Relaxed structures: Al0.125Ga0.875N/Al0.8125Ga0.1875N on Al0.125Ga0.875N(0001)

Each layer is strained to the substrate's lattice, and an alloy is one quasirandom cell.

Bulk Al0.8125Ga0.1875N, strained in its (0001) plane (Al0.8125Ga0.1875N), relaxed in r2SCAN+rVV10:
{"group": "Cm", "cell": {"a": 10.988, "b": 6.344, "c": 9.933, "beta": 90.0}, "sites": [["Al", "2a", 0.1661, 0.5, 0.3732], ["Al", "2a", 0.1663, 0, 0.3737], ["Al", "2a", 0.1664, 0, 0.8713], ["Al", "2a", 0.3331, 0, 0.6222], ["Al", "2a", 0.3333, 0.5, 0.621], ["Al", "4b", 0.0832, 0.2491, 0.1237], ["Al", "4b", 0.0834, 0.2497, 0.6214], ["Al", "4b", 0.4169, 0.25, 0.8699], ["Al", "4b", 0.4171, 0.2498, 0.3749], ["Ga", "2a", 0.1664, 0.5, 0.8716], ["Ga", "2a", 0.3335, 0, 0.1226], ["Ga", "2a", 0.3341, 0.5, 0.1239], ["N", "2a", 0.163, 0, 0.0635], ["N", "2a", 0.1631, 0.5, 0.0692], ["N", "2a", 0.1663, 0.5, 0.5649], ["N", "2a", 0.1667, 0, 0.5648], ["N", "2a", 0.333, 0, 0.8144], ["N", "2a", 0.3334, 0, 0.3206], ["N", "2a", 0.3337, 0.5, 0.3216], ["N", "2a", 0.3366, 0.5, 0.8123], ["N", "4b", 0.0818, 0.2444, 0.812], ["N", "4b", 0.0831, 0.2495, 0.3158], ["N", "4b", 0.4168, 0.2495, 0.5658], ["N", "4b", 0.4205, 0.25, 0.0611]]}

A superlattice of the two layers (23 Al, 25 Ga and 48 N atoms), relaxed in r2SCAN:
96
Lattice="6.344 0 0 -3.172 5.4941 0 0 0 30.3736" pbc="T T T"
N -0.003 3.62 0.649
N 1.546 0.933 0.662
N 4.798 0.936 0.669
N 3.176 3.667 0.65
Al 0.001 1.836 1.283
Ga 3.171 1.83 1.274
Ga -1.58 4.577 1.288
Ga 1.581 4.576 1.282
N 3.172 1.832 3.224
N 0.001 1.875 3.189
N -1.55 4.56 3.248
N 1.551 4.559 3.244
Ga 1.579 0.92 3.84
Ga 4.766 0.92 3.837
Al 0.001 3.657 3.838
Ga 3.172 3.665 3.849
N 0 3.66 5.741
N 1.584 0.917 5.798
N 4.76 0.917 5.796
N 3.172 3.663 5.806
Ga 0 1.838 6.42
Ga 3.173 1.829 6.429
Ga -1.578 4.575 6.418
Ga 1.578 4.576 6.418
N -0.001 1.834 8.376
N 3.172 1.828 8.392
N -1.581 4.579 8.382
N 1.581 4.579 8.382
Ga 1.581 0.916 9.019
Ga 4.762 0.916 9.021
Ga 0 3.66 9.02
Ga 3.171 3.665 9.009
N 1.547 0.935 10.986
N 4.795 0.934 10.991
N -0.001 3.622 10.98
N 3.171 3.666 10.968
Al 0 1.835 11.596
Ga 3.17 1.829 11.59
Ga -1.582 4.579 11.596
Ga 1.58 4.577 11.601
N 3.169 1.83 13.545
N 0.002 1.876 13.501
N -1.549 4.56 13.558
N 1.547 4.557 13.567
Ga 1.575 0.917 14.164
Ga 4.768 0.921 14.154
Al -0.004 3.654 14.16
Ga 3.174 3.667 14.163
N 1.547 0.896 16.131
N 4.796 0.936 16.11
N -0.038 3.637 16.074
N 3.206 3.683 16.116
Al 0 1.838 16.708
Ga 3.171 1.83 16.711
Al -1.579 4.575 16.702
Ga 1.576 4.574 16.703
N 0 1.835 18.609
N -1.582 4.576 18.606
N 3.173 1.831 18.665
N 1.584 4.577 18.663
Al 1.583 0.913 19.193
Al 4.763 0.919 19.205
Al -0.005 3.66 19.201
Al 3.178 3.665 19.202
N 1.585 0.915 21.084
N 4.759 0.918 21.094
N -0.002 3.661 21.094
N 3.175 3.662 21.093
Al 0.002 1.829 21.66
Al 3.17 1.83 21.664
Al -1.587 4.581 21.66
Al 1.588 4.579 21.658
N 0.003 1.791 23.545
N -1.619 4.6 23.545
N 1.619 4.597 23.549
N 3.169 1.83 23.566
Al 1.584 0.914 24.142
Al 4.76 0.917 24.13
Ga -0.003 3.661 24.146
Al 3.175 3.663 24.133
N 1.552 0.895 26.042
N 4.793 0.937 26.02
N 3.209 3.683 26.025
N -0.034 3.643 26.1
Al 0.002 1.825 26.647
Ga 3.173 1.83 26.649
Al -1.589 4.584 26.651
Ga 1.592 4.584 26.655
N 0 1.827 28.544
N 3.173 1.829 28.608
N -1.587 4.582 28.551
N 1.588 4.582 28.61
Al 1.577 0.914 29.14
Al -0.005 3.656 29.128
Al 3.178 3.667 29.142
Al 4.768 0.92 29.152

A superlattice of the two layers (24 Al, 24 Ga and 48 N atoms), relaxed in r2SCAN:
96
Lattice="6.344 0 0 -3.172 5.4941 0 0 0 30.3736" pbc="T T T"
N 3.171 1.831 0.621
N 0.001 1.872 0.642
N -1.55 4.558 0.642
N 1.55 4.557 0.638
Ga 1.586 0.915 1.263
Ga 4.758 0.914 1.26
Al 0 3.663 1.258
Ga 3.171 3.663 1.262
N 1.587 0.915 3.221
N 4.757 0.915 3.219
N 0 3.663 3.163
N 3.172 3.662 3.223
Ga 0 1.839 3.836
Ga -1.578 4.575 3.841
Ga 1.578 4.575 3.841
Ga 3.172 1.83 3.854
N 0 1.834 5.798
N 3.172 1.829 5.818
N -1.581 4.578 5.807
N 1.581 4.579 5.807
Ga 1.581 0.916 6.445
Ga 4.763 0.916 6.445
Ga 0 3.659 6.447
Ga 3.172 3.665 6.435
N 1.548 0.934 8.416
N 4.796 0.934 8.416
N 0 3.621 8.41
N 3.172 3.666 8.394
Al 0 1.834 9.026
Ga 3.172 1.83 9.015
Ga -1.582 4.578 9.027
Ga 1.582 4.578 9.027
N 0 1.874 10.935
N 3.172 1.832 10.97
N -1.551 4.559 10.992
N 1.551 4.559 10.992
Ga 1.579 0.919 11.588
Ga 4.765 0.919 11.588
Al 0 3.657 11.585
Ga 3.172 3.665 11.596
N 1.583 0.917 13.548
N 4.761 0.917 13.549
N 0 3.659 13.491
N 3.172 3.664 13.555
Ga 0 1.839 14.179
Ga 3.172 1.831 14.179
Ga -1.578 4.575 14.173
Ga 1.578 4.575 14.172
N -0.001 1.835 16.146
N 3.172 1.831 16.144
N -1.583 4.577 16.142
N 1.582 4.577 16.143
Al 1.587 0.916 16.701
Al 4.756 0.915 16.702
Al 0 3.663 16.711
Al 3.171 3.662 16.7
N 1.587 0.917 18.592
N 4.756 0.916 18.596
N 0 3.663 18.603
N 3.171 3.661 18.594
Al 0.001 1.828 19.163
Al 3.17 1.831 19.171
Al -1.589 4.581 19.163
Al 1.588 4.579 19.166
N 0.002 1.791 21.051
N 3.169 1.83 21.074
N -1.62 4.6 21.051
N 1.618 4.597 21.058
Al 1.583 0.914 21.649
Al 4.76 0.918 21.639
Al 3.174 3.663 21.639
Ga -0.004 3.661 21.656
N 4.794 0.937 23.532
N 3.209 3.683 23.532
N 1.551 0.896 23.552
N -0.034 3.643 23.612
Al 0.002 1.825 24.163
Ga 3.173 1.832 24.158
Al -1.591 4.583 24.162
Ga 1.594 4.583 24.165
N 0 1.827 26.064
N 3.173 1.832 26.12
N -1.59 4.58 26.063
N 1.59 4.58 26.122
Al -0.006 3.659 26.643
Al 1.58 0.912 26.654
Al 4.765 0.918 26.665
Al 3.178 3.667 26.664
N 1.582 0.913 28.548
N -0.003 3.661 28.537
N 4.762 0.916 28.555
N 3.175 3.666 28.555
Al 0.001 1.835 29.122
Al 3.172 1.831 29.108
Al -1.582 4.577 29.121
Al 1.582 4.576 29.115
